Relaxed structures from a DFT study of interstitial Mo in SiC (P63mc)

They can include metastable forms and reference structures, such as a clean host or a free molecule. Learned potentials proposed many of the starting structures, and made any amorphous part.

A periodic cell (C92MoSi92, charge +1, atomic moments summing to 0.8 μB), relaxed in r2SCAN:
185
Lattice="1.5389 7.9964 10.0772 10.7724 7.9964 0 -9.2335 10.6619 0" pbc="T T T"
Si -3.083 5.336 0.001
Si -0.004 5.331 0.007
Si 3.078 5.332 0.006
Si 6.16 5.339 0.001
Si -4.615 7.995 0.004
Si -1.541 7.994 0.006
Si 1.537 7.991 0.008
Si 4.614 7.995 0.005
Si 7.69 7.998 0.002
Si -3.075 10.66 0.005
Si -0.002 10.657 0.004
Si 3.074 10.656 0.002
Si -1.532 13.328 0.001
Si -0.002 15.99 0.002
C 9.121 10.727 1.84
C -4.503 13.393 1.842
C 3.078 15.86 1.838
C 1.539 2.703 1.889
C -0.007 5.339 1.897
C 3.083 5.339 1.896
C -4.617 7.99 1.893
C -1.542 7.996 1.894
C 1.536 7.994 1.895
C 4.613 7.998 1.893
C 7.687 8 1.893
C -6.123 10.644 1.889
C -3.068 10.66 1.895
C 0 10.652 1.891
C 3.07 10.656 1.89
C 6.133 10.66 1.887
C -1.516 13.327 1.889
C 1.537 13.301 1.886
C 4.622 13.303 1.887
C 7.68 13.341 1.889
C -3.063 16.011 1.89
C -0.002 15.982 1.892
C 1.505 18.637 1.889
Si 10.567 9.887 2.436
Si -5.953 12.555 2.429
Si 3.075 17.532 2.437
Si -1.563 4.489 2.527
Si 1.539 4.47 2.532
Si -3.079 7.112 2.525
Si -0.003 7.115 2.527
Si 3.077 7.116 2.526
Si 6.151 7.118 2.525
Si -4.595 9.76 2.53
Si -1.532 9.769 2.525
Si 1.537 9.77 2.524
Si 4.602 9.772 2.523
Si 7.641 9.77 2.526
Si -3.024 12.433 2.526
Si 0.007 12.423 2.522
Si 3.078 12.426 2.523
Si 6.154 12.429 2.523
Si -1.537 15.101 2.525
Si 1.512 15.054 2.525
Si 4.643 15.057 2.526
Si -4.592 15.152 2.528
Si -0.024 17.755 2.53
Mo 3.078 19.546 3.326
C 1.537 4.465 4.419
C -0.006 7.112 4.42
C 3.076 7.112 4.42
C -4.6 9.76 4.417
C -1.536 9.772 4.418
C 1.537 9.77 4.418
C 4.609 9.773 4.418
C 7.676 9.777 4.417
C -3.06 12.44 4.415
C 0.003 12.431 4.417
C 3.077 12.43 4.417
C 6.153 12.435 4.417
C 9.221 12.45 4.417
C -4.603 15.117 4.418
C -1.539 15.101 4.417
C 1.533 15.082 4.417
C 4.619 15.083 4.417
C 7.692 15.103 4.418
C -3.082 17.775 4.419
C -0.023 17.756 4.418
C -6.078 12.482 4.486
C 3.073 17.677 4.482
C 1.458 20.475 4.48
Si -0.011 5.342 5.045
Si -1.543 7.998 5.043
Si 1.535 7.996 5.042
Si 4.612 8 5.043
Si -3.067 10.662 5.042
Si 0.001 10.657 5.042
Si 3.073 10.656 5.043
Si 6.142 10.663 5.044
Si -1.528 13.327 5.043
Si 1.538 13.311 5.046
Si 4.615 13.312 5.046
Si 7.684 13.333 5.044
Si -6.147 16.003 5.043
Si -3.068 16.001 5.045
Si -0.003 15.977 5.046
Si 6.156 15.979 5.045
Si -1.554 18.662 5.045
Si 9.194 10.683 5.061
Si -4.576 13.348 5.059
Si 3.076 15.943 5.064
Si 1.477 18.621 5.091
Si 4.673 18.623 5.091
Si 3.076 21.388 5.088
C 1.538 7.995 6.932
C -3.079 10.661 6.925
C -0.004 10.66 6.931
C 3.074 10.657 6.933
C 6.152 10.663 6.933
C -4.6 13.331 6.937
C -1.535 13.329 6.928
C 1.538 13.321 6.933
C 4.614 13.322 6.933
C 7.69 13.332 6.929
C 10.767 13.328 6.93
C -6.152 15.991 6.93
C -3.072 15.996 6.932
C 0.001 15.988 6.933
C 3.076 15.974 6.944
C 6.152 15.989 6.931
C 9.23 15.993 6.93
C -4.618 18.659 6.932
C -1.541 18.66 6.931
C -0.011 21.33 6.939
C 3.075 21.325 6.947
C 1.531 18.652 6.952
C 4.619 18.652 6.951
Si -0.004 8.882 7.556
Si 3.075 8.883 7.562
Si 1.536 11.547 7.559
Si 4.612 11.549 7.559
Si -1.546 11.554 7.551
Si 7.692 11.56 7.558
Si -3.069 14.221 7.566
Si 0.002 14.212 7.565
Si 3.076 14.203 7.572
Si 6.151 14.214 7.564
Si 9.229 14.219 7.562
Si -7.697 16.879 7.554
Si -4.612 16.882 7.557
Si -1.536 16.882 7.564
Si 1.538 16.867 7.572
Si 4.614 16.866 7.571
Si 7.691 16.88 7.56
Si -3.079 19.547 7.559
Si 3.075 19.542 7.564
Si 6.163 19.549 7.566
Si -0.01 19.552 7.57
Si 1.53 22.217 7.567
Si 4.628 22.207 7.555
C -1.558 11.56 9.439
C -1.524 22.225 9.443
C 4.619 22.19 9.439
C 3.077 8.883 9.463
C 1.533 11.55 9.456
C 4.619 11.55 9.456
C -3.078 14.219 9.457
C -0.001 14.214 9.459
C 3.076 14.209 9.464
C 6.154 14.215 9.458
C 9.236 14.219 9.457
C -4.617 16.877 9.454
C -1.539 16.882 9.458
C 1.537 16.876 9.462
C 4.614 16.875 9.461
C 7.692 16.88 9.454
C 10.768 16.883 9.453
C -3.075 19.549 9.456
C -0.002 19.547 9.46
C 3.074 19.54 9.453
C 6.152 19.542 9.455
C 1.541 22.212 9.457
C 3.079 24.872 9.452
Si -0.029 10.676 10.031
Si -3.052 21.34 10.033
Si 4.617 23.957 10.03
Si 1.536 7.994 10.069
Si 3.076 10.662 10.07
Si -4.616 18.657 10.07
Si 7.686 18.656 10.075
Si 3.076 21.313 10.074
Si 6.16 21.315 10.076

A periodic cell (C92MoSi92, charge +3, atomic moments summing to 0.7 μB), relaxed in r2SCAN:
185
Lattice="1.5389 7.9964 10.0772 10.7724 7.9964 0 -9.2335 10.6619 0" pbc="T T T"
Si -1.546 7.989 0.004
Si 1.532 7.986 0.011
Si 4.616 7.989 0.006
Si 3.071 10.65 0.01
Si -0.007 10.65 0.009
Si 6.146 10.654 0.002
Si -1.534 13.325 0.005
Si 1.535 13.315 0.006
Si 4.619 13.315 0.006
Si -0.005 15.993 0.004
C 9.139 10.71 1.844
C -4.509 13.388 1.817
C 3.074 15.884 1.849
C 1.515 2.688 1.854
C -0.009 5.332 1.889
C 3.078 5.326 1.887
C -4.624 7.99 1.889
C -1.548 7.991 1.89
C 1.534 7.988 1.895
C 4.615 7.99 1.891
C 7.697 7.998 1.89
C -6.148 10.628 1.854
C -3.082 10.661 1.889
C -0.008 10.651 1.892
C 3.066 10.652 1.893
C 6.135 10.654 1.888
C -1.527 13.325 1.891
C 1.533 13.303 1.891
C 4.617 13.305 1.89
C 7.678 13.331 1.887
C -3.07 16.001 1.885
C 0.004 15.992 1.894
C 1.549 18.662 1.9
Si -6.013 12.52 2.05
Si 10.595 9.857 2.414
Si 3.062 17.572 2.418
Si -1.562 4.48 2.521
Si 1.533 4.479 2.523
Si -3.082 7.105 2.521
Si -0.008 7.113 2.522
Si 3.075 7.11 2.521
Si 6.154 7.109 2.521
Si -4.589 9.749 2.526
Si -1.54 9.763 2.523
Si 1.531 9.764 2.524
Si 4.601 9.766 2.522
Si 7.646 9.767 2.523
Si -3.04 12.428 2.521
Si 0 12.422 2.524
Si 3.075 12.423 2.526
Si 6.15 12.426 2.525
Si -4.604 15.14 2.518
Si -1.54 15.101 2.523
Si 1.511 15.059 2.525
Si 4.638 15.059 2.526
Si -0.021 17.757 2.541
Mo 3.251 19.644 3.434
C 1.527 4.47 4.413
C -0.009 7.111 4.415
C 3.074 7.107 4.413
C -4.599 9.748 4.416
C -1.543 9.768 4.414
C 1.533 9.768 4.415
C 4.611 9.768 4.415
C 7.686 9.768 4.412
C -3.087 12.433 4.411
C -0.007 12.432 4.416
C 3.072 12.431 4.418
C 6.151 12.432 4.417
C 9.226 12.439 4.412
C -4.623 15.097 4.409
C -1.546 15.094 4.414
C 1.532 15.095 4.415
C 4.615 15.092 4.416
C 7.693 15.096 4.413
C -0.031 17.75 4.426
C -3.088 17.763 4.414
C 3.044 17.736 4.456
C 1.496 20.42 4.452
C -6.134 12.449 4.607
Si -0.024 5.352 5.046
Si -1.546 7.995 5.042
Si 1.532 7.995 5.035
Si 4.61 7.995 5.035
Si -3.063 10.657 5.046
Si -0.003 10.655 5.038
Si 3.071 10.654 5.035
Si 6.142 10.66 5.038
Si 9.192 10.68 5.049
Si -1.537 13.323 5.044
Si 1.533 13.312 5.042
Si 4.611 13.311 5.041
Si 7.683 13.326 5.04
Si -6.151 16.006 5.042
Si -3.075 15.991 5.041
Si -0.014 15.969 5.049
Si 6.162 15.961 5.05
Si -1.564 18.653 5.046
Si -4.566 13.354 5.094
Si 3.074 15.941 5.057
Si 1.447 18.603 5.129
Si 4.706 18.556 5.156
Si 3.035 21.449 5.152
C 1.532 7.992 6.923
C -3.086 10.656 6.928
C -0.007 10.657 6.925
C 3.073 10.66 6.923
C 6.156 10.66 6.926
C -1.545 13.323 6.927
C 1.535 13.325 6.927
C 4.614 13.325 6.927
C 7.694 13.33 6.922
C 10.766 13.328 6.93
C -6.161 15.987 6.926
C -3.079 15.988 6.926
C -0.005 15.984 6.932
C 3.074 15.985 6.935
C 6.152 15.985 6.933
C 9.229 15.991 6.928
C -4.622 18.654 6.923
C -1.542 18.654 6.929
C 0.002 21.32 6.926
C -4.61 13.327 6.958
C 1.527 18.647 6.971
C 4.615 18.639 6.984
C 3.064 21.329 6.98
Si 3.07 8.882 7.532
Si 1.53 11.549 7.54
Si 4.613 11.55 7.539
Si 7.697 11.559 7.538
Si -4.616 16.875 7.543
Si -3.081 19.542 7.54
Si -0.006 8.882 7.551
Si -1.546 11.548 7.55
Si -3.069 14.219 7.574
Si -0.005 14.207 7.56
Si 3.074 14.201 7.563
Si 6.155 14.208 7.56
Si 9.228 14.22 7.56
Si 4.616 16.848 7.59
Si -7.701 16.882 7.554
Si -1.543 16.875 7.561
Si 1.53 16.858 7.581
Si 7.694 16.875 7.563
Si -0.018 19.547 7.577
Si 3.067 19.537 7.587
Si 6.168 19.544 7.585
Si 1.516 22.227 7.586
Si 4.626 22.216 7.575
C 3.074 8.883 9.433
C -1.559 11.553 9.44
C 1.526 11.555 9.438
C 4.62 11.551 9.439
C -4.62 16.866 9.44
C -3.077 19.546 9.44
C -1.51 22.228 9.423
C -3.081 14.213 9.46
C -0.007 14.21 9.453
C 3.075 14.208 9.455
C 6.156 14.21 9.453
C 9.237 14.219 9.454
C -1.544 16.878 9.455
C 1.534 16.87 9.465
C 4.612 16.867 9.47
C 7.691 16.876 9.456
C 10.771 16.881 9.453
C -0.005 19.546 9.463
C 3.071 19.537 9.464
C 6.149 19.538 9.464
C 1.538 22.212 9.467
C 4.616 22.192 9.452
C 3.077 24.875 9.456
Si 1.541 7.997 10.046
Si -0.026 10.673 10.027
Si 3.062 10.666 10.002
Si -4.622 18.642 10.004
Si -3.034 21.348 9.982
Si 4.613 23.961 10.035
Si -1.545 13.326 10.076
Si 1.531 13.332 10.073
Si 4.616 13.331 10.071
Si 7.701 13.336 10.072
Si -3.077 15.985 10.075
Si 9.23 15.992 10.075
Si -1.539 18.651 10.074

A periodic cell (C48MoSi48, charge +4), relaxed in HSE06:
97
Lattice="0 0 10.0772 9.2335 5.3309 0 0 10.6619 0" pbc="T T T"
C 1.536 7.887 1.841
C 7.608 8.032 1.841
C 4.739 13.387 1.797
C 1.517 2.647 1.89
C 3.081 5.301 1.884
C 6.17 5.333 1.884
C 4.6 7.985 1.882
C 3.062 10.636 1.89
C 9.225 10.636 1.882
C 0.013 10.658 1.896
C 6.141 10.663 1.884
Si 3.23 12.516 1.943
C 7.713 13.322 1.884
Si 9.053 7.155 2.401
Si 1.499 9.578 2.401
Si 1.532 4.461 2.525
Si 4.633 4.463 2.51
Si 3.092 7.068 2.514
Si 6.119 7.096 2.512
Si 4.639 9.741 2.526
Si 7.677 9.789 2.514
Si 6.191 12.426 2.51
Si 9.214 12.397 2.511
Si 7.679 15.085 2.527
Mo 1.842 11.713 3.504
C 4.613 4.431 4.403
C 1.533 4.479 4.413
C 0.002 7.113 4.4
C 3.088 7.102 4.403
C 6.17 7.09 4.4
C 9.231 7.075 4.399
C 4.655 9.733 4.414
C 1.52 9.771 4.4
C 7.705 9.769 4.403
C 6.153 12.424 4.402
C 7.678 15.084 4.412
C 3.133 12.46 4.572
Si 3.093 5.337 5.047
Si 6.157 5.325 5.043
Si 1.545 7.946 5.042
Si 4.637 7.951 5.047
Si 7.663 8.01 5.041
Si 6.178 10.655 5.047
Si 9.215 10.685 5.048
Si 7.699 13.314 5.043
Si 4.715 13.373 5.11
Si 9.155 15.936 5.111
Si 1.431 2.831 5.174
Si 3.177 10.468 5.174
C -0.001 5.329 6.923
C 3.088 5.323 6.921
C 6.164 5.33 6.918
C 1.549 7.992 6.917
C 4.625 7.98 6.923
C 7.706 7.99 6.916
C 0.001 10.65 6.949
C 6.164 10.657 6.922
C 7.708 13.318 6.918
C 1.538 2.67 6.978
C 3.092 10.642 6.978
C 4.64 13.329 6.961
Si 1.546 6.202 7.546
Si 6.154 8.882 7.546
Si 3.101 3.567 7.568
Si 4.628 6.208 7.561
Si 7.689 6.218 7.562
Si 3.092 8.837 7.575
Si 0.007 8.863 7.562
Si 9.21 8.903 7.575
Si 1.533 11.535 7.554
Si 4.651 11.546 7.568
Si 7.7 11.548 7.561
Si 6.197 14.228 7.551
C 1.544 6.192 9.433
C 6.145 8.886 9.433
C 1.54 11.54 9.44
C 6.209 14.235 9.423
C 3.09 3.545 9.455
C 4.624 6.207 9.453
C 7.702 6.222 9.453
C 0.016 8.873 9.453
C 3.082 8.86 9.458
C 9.223 8.884 9.457
C 4.625 11.549 9.455
C 7.697 11.546 9.453
Si 1.525 2.66 10
Si 1.54 7.953 10.03
Si 7.668 8.002 10.03
Si 3.076 10.636 10
Si 0 10.651 10.044
Si 4.689 13.358 9.968
Si 3.085 5.326 10.068
Si 6.166 5.334 10.069
Si 4.625 7.979 10.068
Si 6.165 10.653 10.067
Si 9.232 10.661 10.068
Si 7.712 13.318 10.069

A periodic cell (C48MoSi48, charge +3, net moment 1 μB), relaxed in HSE06:
97
Lattice="0 0 10.0772 9.2335 5.3309 0 0 10.6619 0" pbc="T T T"
C 1.542 7.881 1.84
C 7.606 8.04 1.84
C 4.74 13.387 1.811
C 1.525 2.672 1.868
C 3.092 5.307 1.881
C 6.18 5.336 1.884
C 4.606 7.987 1.881
C 3.086 10.63 1.868
C 9.23 10.64 1.881
C 0.033 10.67 1.905
C 6.152 10.67 1.88
C 7.721 13.329 1.884
Si 3.236 12.52 2.062
Si 9.056 7.191 2.417
Si 1.532 9.562 2.418
Si 1.542 4.462 2.52
Si 4.641 4.467 2.515
Si 3.1 7.068 2.516
Si 6.122 7.099 2.516
Si 4.644 9.75 2.52
Si 7.68 9.796 2.516
Si 6.199 12.431 2.515
Si 9.219 12.398 2.516
Si 7.694 15.093 2.534
Mo 1.708 11.638 3.428
C 4.616 4.43 4.403
C 1.536 4.464 4.407
C 0.001 7.103 4.404
C 3.085 7.097 4.405
C 6.161 7.094 4.404
C 9.197 7.087 4.44
C 1.513 9.736 4.44
C 4.644 9.743 4.407
C 7.698 9.769 4.405
C 6.154 12.428 4.403
C 7.675 15.082 4.417
C 3.108 12.444 4.562
Si 3.091 5.33 5.04
Si 6.152 5.325 5.042
Si 1.544 7.948 5.049
Si 4.627 7.965 5.042
Si 7.665 8.008 5.048
Si 6.171 10.657 5.04
Si 9.222 10.669 5.042
Si 7.697 13.31 5.042
Si 1.504 2.782 5.136
Si 3.172 10.557 5.136
Si 4.674 13.35 5.084
Si 9.153 15.935 5.117
C 0 5.324 6.92
C 3.088 5.321 6.919
C 6.163 5.329 6.92
C 1.545 7.984 6.926
C 4.621 7.982 6.92
C 7.697 7.991 6.925
C 6.162 10.658 6.919
C 4.636 13.327 6.949
C 7.707 13.317 6.92
C 1.537 2.668 6.967
C 3.089 10.642 6.967
C 9.232 15.98 6.957
Si 1.545 6.198 7.546
Si 6.15 8.883 7.546
Si 6.187 14.222 7.548
Si 3.098 3.561 7.561
Si 4.626 6.209 7.556
Si 7.689 6.218 7.565
Si 3.088 8.847 7.565
Si 0.006 8.863 7.565
Si 9.216 8.895 7.565
Si 1.538 11.538 7.555
Si 4.643 11.546 7.561
Si 7.7 11.546 7.556
C 3.092 3.548 9.449
C 1.547 6.191 9.434
C 4.627 6.21 9.45
C 6.145 8.889 9.434
C 9.226 8.883 9.45
C 1.548 11.544 9.442
C 4.629 11.549 9.449
C 7.702 11.547 9.45
C 6.201 14.23 9.427
C 7.705 6.221 9.458
C 0.017 8.876 9.458
C 3.082 8.862 9.45
Si 1.532 2.664 10.013
Si 1.545 7.955 10.029
Si 7.671 8.005 10.028
Si 3.083 10.64 10.013
Si 4.675 13.35 9.983
Si 0.001 5.327 10.067
Si 3.089 5.325 10.065
Si 6.168 5.332 10.069
Si 4.623 7.982 10.067
Si 0.012 10.657 10.05
Si 6.166 10.658 10.065
Si 7.712 13.32 10.07

A periodic cell (C48MoSi48, charge +2), relaxed in HSE06:
97
Lattice="0 0 10.0772 9.2335 5.3309 0 0 10.6619 0" pbc="T T T"
Si 6.159 5.339 0.003
Si 4.613 7.991 0
Si 9.227 10.662 0
Si 7.703 13.327 0.003
C 4.732 2.732 1.833
C 0.007 0.005 1.901
C 1.534 2.693 1.864
C 3.089 5.318 1.89
C 6.172 5.345 1.894
C 1.541 7.891 1.852
C 4.603 7.994 1.891
C 7.604 8.05 1.853
C 3.103 10.643 1.862
C 6.151 10.678 1.889
C 9.225 10.651 1.891
C 7.715 13.335 1.894
Si 3.237 1.868 2.175
Si 9.054 7.2 2.441
Si 1.53 9.573 2.431
Si 7.688 4.439 2.542
Si 1.539 4.464 2.526
Si 4.637 4.477 2.528
Si 3.095 7.076 2.528
Si 6.12 7.109 2.528
Si 4.637 9.763 2.525
Si 7.675 9.804 2.528
Si 6.196 12.44 2.528
Si 9.216 12.408 2.529
Mo 1.623 11.596 3.365
C 4.611 4.438 4.414
C 7.664 4.426 4.425
C 1.528 4.46 4.413
C 3.074 7.101 4.417
C 6.148 7.105 4.417
C 4.626 9.757 4.412
C 7.685 9.775 4.417
C 6.149 12.437 4.414
C 9.227 12.435 4.417
C 9.175 7.101 4.483
C 1.5 9.729 4.483
C 3.095 1.793 4.566
Si 3.08 5.33 5.046
Si 6.141 5.334 5.049
Si 4.612 7.98 5.047
Si 6.156 10.665 5.046
Si 9.216 10.667 5.048
Si 7.689 13.315 5.049
Si 4.644 2.682 5.078
Si 1.526 2.754 5.12
Si 9.146 5.282 5.127
Si 1.534 7.962 5.062
Si 7.662 8.011 5.063
Si 3.147 10.607 5.118
C 3.078 5.326 6.927
C 6.153 5.335 6.931
C 1.535 7.984 6.941
C 4.61 7.991 6.928
C 7.681 8 6.941
C 6.151 10.665 6.927
C 9.225 10.659 6.929
C 7.697 13.324 6.93
C 1.527 2.675 6.97
C 4.625 2.671 6.951
C 9.22 5.324 6.973
C 3.08 10.649 6.968
Si 1.533 0.886 7.563
Si 3.085 3.562 7.567
Si 6.172 3.564 7.556
Si 1.536 6.202 7.557
Si 4.615 6.217 7.562
Si 7.679 6.226 7.575
Si 3.077 8.861 7.57
Si 6.139 8.891 7.557
Si 9.212 8.896 7.571
Si 4.628 11.553 7.567
Si 7.691 11.55 7.562
Si 9.231 14.2 7.575
C 6.187 3.572 9.44
C 1.539 6.197 9.446
C 6.136 8.896 9.446
C 1.539 0.889 9.451
C 3.085 3.555 9.456
C 4.619 6.218 9.457
C 7.694 6.228 9.467
C 0.007 8.881 9.466
C 3.075 8.871 9.456
C 9.22 8.889 9.457
C 4.621 11.556 9.455
C 7.694 11.553 9.458
Si 1.528 2.669 10.035
Si 4.657 2.689 10.007
Si 1.539 7.965 10.04
Si 7.667 8.013 10.041
Si 3.076 10.651 10.034
Si 0.003 0.003 10.063
Si 3.082 5.329 10.076
Si 6.157 10.667 10.076

A periodic cell (C48MoSi48, charge +1, net moment 1 μB), relaxed in HSE06:
97
Lattice="0 0 10.0772 9.2335 5.3309 0 0 10.6619 0" pbc="T T T"
Si 3.081 5.325 0.001
Si 6.157 5.337 0
Si 4.608 7.994 0.001
Si 6.152 10.668 0.001
Si 9.227 10.656 0.001
Si 7.7 13.326 0
C 4.724 2.728 1.838
C 1.536 7.871 1.839
C 7.584 8.058 1.839
C 1.538 2.696 1.893
C 3.086 5.315 1.891
C 6.163 5.346 1.891
C 9.208 5.317 1.894
C 4.598 7.992 1.891
C 3.104 10.646 1.894
C 9.22 10.648 1.891
C 6.146 10.678 1.891
C 7.711 13.327 1.891
Si 3.272 1.89 2.428
Si 9.032 7.221 2.439
Si 1.536 9.543 2.44
Si 7.681 4.436 2.533
Si 1.535 4.456 2.533
Si 4.637 4.475 2.528
Si 3.091 7.07 2.528
Si 6.113 7.11 2.527
Si 4.626 9.764 2.533
Si 7.668 9.805 2.527
Si 6.194 12.441 2.528
Si 9.213 12.402 2.527
Mo 1.541 0.891 3.3
C 4.624 4.446 4.416
C 7.674 4.431 4.419
C 1.536 4.463 4.419
C 3.075 7.096 4.418
C 6.144 7.113 4.417
C 4.633 9.762 4.419
C 7.682 9.778 4.418
C 6.162 12.444 4.417
C 9.232 12.428 4.417
C 3.142 1.814 4.479
C 9.161 7.145 4.472
C 1.534 9.694 4.472
Si 3.087 5.329 5.045
Si 6.149 5.34 5.045
Si 4.608 7.987 5.045
Si 6.158 10.672 5.045
Si 9.22 10.66 5.045
Si 7.699 13.318 5.045
Si 1.538 2.732 5.089
Si 4.644 2.682 5.063
Si 9.174 5.297 5.089
Si 1.537 7.963 5.061
Si 7.663 8.013 5.06
Si 3.135 10.629 5.089
C 4.63 2.673 6.944
C 3.082 5.325 6.928
C 6.157 5.337 6.928
C 1.538 7.978 6.943
C 4.608 7.994 6.928
C 7.678 8.005 6.942
C 6.152 10.669 6.928
C 9.227 10.656 6.928
C 7.7 13.325 6.928
C 1.537 2.669 6.952
C 9.23 5.329 6.951
C 3.08 10.659 6.953
Si 1.539 0.888 7.565
Si 3.087 3.557 7.566
Si 6.171 3.563 7.557
Si 1.539 6.2 7.557
Si 4.616 6.219 7.561
Si 7.687 6.227 7.565
Si 0.002 8.874 7.566
Si 3.075 8.874 7.566
Si 6.139 8.894 7.557
Si 9.222 8.888 7.566
Si 4.624 11.557 7.566
Si 7.694 11.55 7.561
C 6.178 3.567 9.443
C 1.539 6.193 9.443
C 6.132 8.898 9.443
C 1.539 0.888 9.461
C 3.083 3.552 9.459
C 4.617 6.219 9.457
C 7.694 6.225 9.458
C 0.004 8.882 9.458
C 3.073 8.881 9.459
C 9.227 8.883 9.458
C 4.617 11.556 9.459
C 7.694 11.551 9.457
Si 4.644 2.681 10.031
Si 1.537 7.964 10.033
Si 7.665 8.012 10.033
Si 0.002 0.001 10.074
Si 1.537 2.663 10.073
Si 3.074 10.662 10.073

A periodic cell (C48MoSi48), relaxed in HSE06:
97
Lattice="0 0 10.0772 9.2335 5.3309 0 0 10.6619 0" pbc="T T T"
Si 0.008 0.004 0.029
Si 1.539 2.656 0.029
Si 3.082 5.321 0.013
Si 6.162 5.338 0.012
Si 4.607 7.997 0.012
Si 3.071 10.665 0.03
Si 6.149 10.669 0.013
Si 9.23 10.652 0.012
Si 7.705 13.329 0.012
C 4.725 2.727 1.838
C 1.537 7.869 1.836
C 7.585 8.057 1.837
C 1.538 2.688 1.929
C 3.088 5.313 1.902
C 6.166 5.347 1.901
C 9.215 5.319 1.927
C 4.596 7.993 1.901
C 3.097 10.649 1.93
C 9.221 10.645 1.901
C 6.146 10.679 1.901
C 7.715 13.328 1.902
Si 3.29 1.899 2.51
Si 7.69 4.439 2.549
Si 4.642 4.471 2.537
Si 3.088 7.069 2.536
Si 6.115 7.115 2.536
Si 9.022 7.23 2.5
Si 1.539 9.528 2.5
Si 7.666 9.801 2.536
Si 6.193 12.446 2.537
Si 9.219 12.4 2.536
Si 1.537 4.447 2.551
Si 4.62 9.768 2.551
Mo 1.539 0.89 3.361
C 7.686 4.437 4.434
C 1.54 4.455 4.433
C 4.64 4.454 4.427
C 0.001 7.082 4.427
C 3.078 7.082 4.428
C 6.134 7.121 4.427
C 9.106 7.184 4.447
C 1.542 9.624 4.446
C 4.628 9.767 4.433
C 7.672 9.786 4.427
C 6.178 12.452 4.428
C 3.207 1.851 4.451
Si 1.541 2.691 5.064
Si 4.663 2.691 5.074
Si 3.092 5.317 5.052
Si 6.162 5.349 5.051
Si 9.215 5.319 5.064
Si 1.54 7.945 5.069
Si 4.599 7.992 5.051
Si 7.65 8.022 5.069
Si 3.101 10.65 5.064
Si 9.222 10.648 5.051
Si 6.152 10.68 5.052
Si 7.714 13.323 5.051
C 0.007 0.003 6.94
C 1.54 2.66 6.942
C 3.086 5.32 6.938
C 6.162 5.34 6.938
C 4.606 7.995 6.938
C 3.074 10.664 6.942
C 6.151 10.673 6.938
C 9.228 10.652 6.938
C 7.707 13.327 6.938
C 4.64 2.678 6.96
C 1.54 7.969 6.957
C 7.672 8.01 6.956
Si 3.086 3.55 7.57
Si 1.541 6.194 7.567
Si 4.618 6.219 7.57
Si 7.696 6.228 7.568
Si 0.009 8.881 7.568
Si 3.073 8.88 7.569
Si 6.135 8.898 7.567
Si 9.228 8.881 7.569
Si 1.541 11.55 7.568
Si 4.619 11.558 7.57
Si 7.696 11.55 7.57
Si 6.178 14.228 7.568
C -0.001 3.548 9.467
C 3.08 3.548 9.468
C 6.182 3.568 9.452
C 1.54 6.189 9.452
C 4.618 6.219 9.467
C 7.7 6.223 9.465
C 0.006 8.887 9.465
C 3.073 8.886 9.466
C 6.131 8.9 9.451
C 1.541 11.55 9.473
C 4.614 11.554 9.468
C 7.696 11.55 9.467
Si 4.644 2.68 10.043
Si 1.538 7.964 10.042
Si 7.667 8.011 10.042

A periodic cell (C48MoSi48, charge -1, net moment 1 μB), relaxed in HSE06:
97
Lattice="0 0 10.0772 9.2335 5.3309 0 0 10.6619 0" pbc="T T T"
Si 4.627 2.721 0.017
Si 1.506 7.978 0.015
Si 4.62 7.984 0.012
Si 7.748 7.978 0.017
Si 3.07 10.672 0.011
Si 6.188 10.682 0.016
C 1.556 2.67 1.886
C 4.623 2.696 1.906
C 0.001 5.324 1.888
C 3.077 5.344 1.886
C 6.167 5.344 1.887
C 1.522 7.987 1.907
C 4.622 8.007 1.892
C 7.723 7.987 1.907
C 0.011 10.655 1.886
C 3.089 10.662 1.891
C 6.16 10.665 1.894
C 7.689 13.333 1.888
Si 0.026 1.767 2.519
Si 3.089 1.784 2.522
Si 1.544 4.445 2.522
Si 7.699 4.447 2.522
Si 4.62 4.471 2.52
Si 3.075 7.114 2.522
Si 6.166 7.115 2.523
Si 1.543 9.769 2.522
Si 4.623 9.778 2.519
Si 7.699 9.768 2.524
Si 6.153 12.447 2.524
Si 9.217 12.43 2.521
C 0.029 1.763 4.4
C 1.542 4.446 4.416
C 7.699 4.446 4.416
C 4.618 4.476 4.401
C 3.08 7.114 4.416
C 6.158 7.115 4.417
C 1.544 9.774 4.416
C 4.626 9.779 4.418
C 7.693 9.772 4.419
C 3.084 12.439 4.417
C 6.153 12.441 4.419
C 9.211 12.428 4.403
Si 1.551 2.668 5.042
Si 4.622 2.701 4.999
Si 3.076 5.343 5.043
Si 6.164 5.341 5.042
Si 1.521 7.987 5.002
Si 7.728 7.984 5
Si 0.009 10.656 5.043
Si 9.231 10.656 5.045
Si 7.687 13.33 5.045
Si 4.614 8.018 5.061
Si 3.095 10.651 5.062
Si 6.151 10.661 5.065
C 1.563 2.667 6.928
C 4.619 2.802 6.863
C 3.069 5.353 6.931
C 6.168 5.353 6.928
C 1.427 7.932 6.869
C 7.812 7.932 6.863
C 0.014 10.645 6.931
C 9.225 10.647 6.93
C 7.677 13.33 6.931
C 4.62 7.98 6.953
C 3.065 10.673 6.953
C 6.175 10.675 6.959
Si 2.879 8.773 7.491
Si 6.376 8.757 7.532
Si 4.618 11.806 7.527
Si 1.548 0.895 7.579
Si 0.042 3.548 7.553
Si 3.073 3.591 7.559
Si 6.171 3.595 7.553
Si 1.515 6.197 7.561
Si 4.627 6.224 7.579
Si 7.723 6.198 7.558
Si 7.701 11.554 7.574
Si 9.202 14.207 7.562
Mo 4.624 9.776 8.385
C 1.542 0.899 9.462
C 0.035 3.546 9.451
C 3.09 3.586 9.453
C 6.166 3.589 9.451
C 1.528 6.213 9.456
C 4.627 6.216 9.462
C 7.729 6.214 9.453
C 2.958 8.815 9.468
C 6.294 8.826 9.484
C 7.718 11.564 9.461
C 4.637 11.701 9.481
C 9.222 14.21 9.456
Si 1.567 2.674 10.075
Si 0.004 5.318 10.076
Si 3.075 5.35 10.075
Si 6.177 5.352 10.075
Si 0.015 10.651 10.075
Si 7.685 13.338 10.076
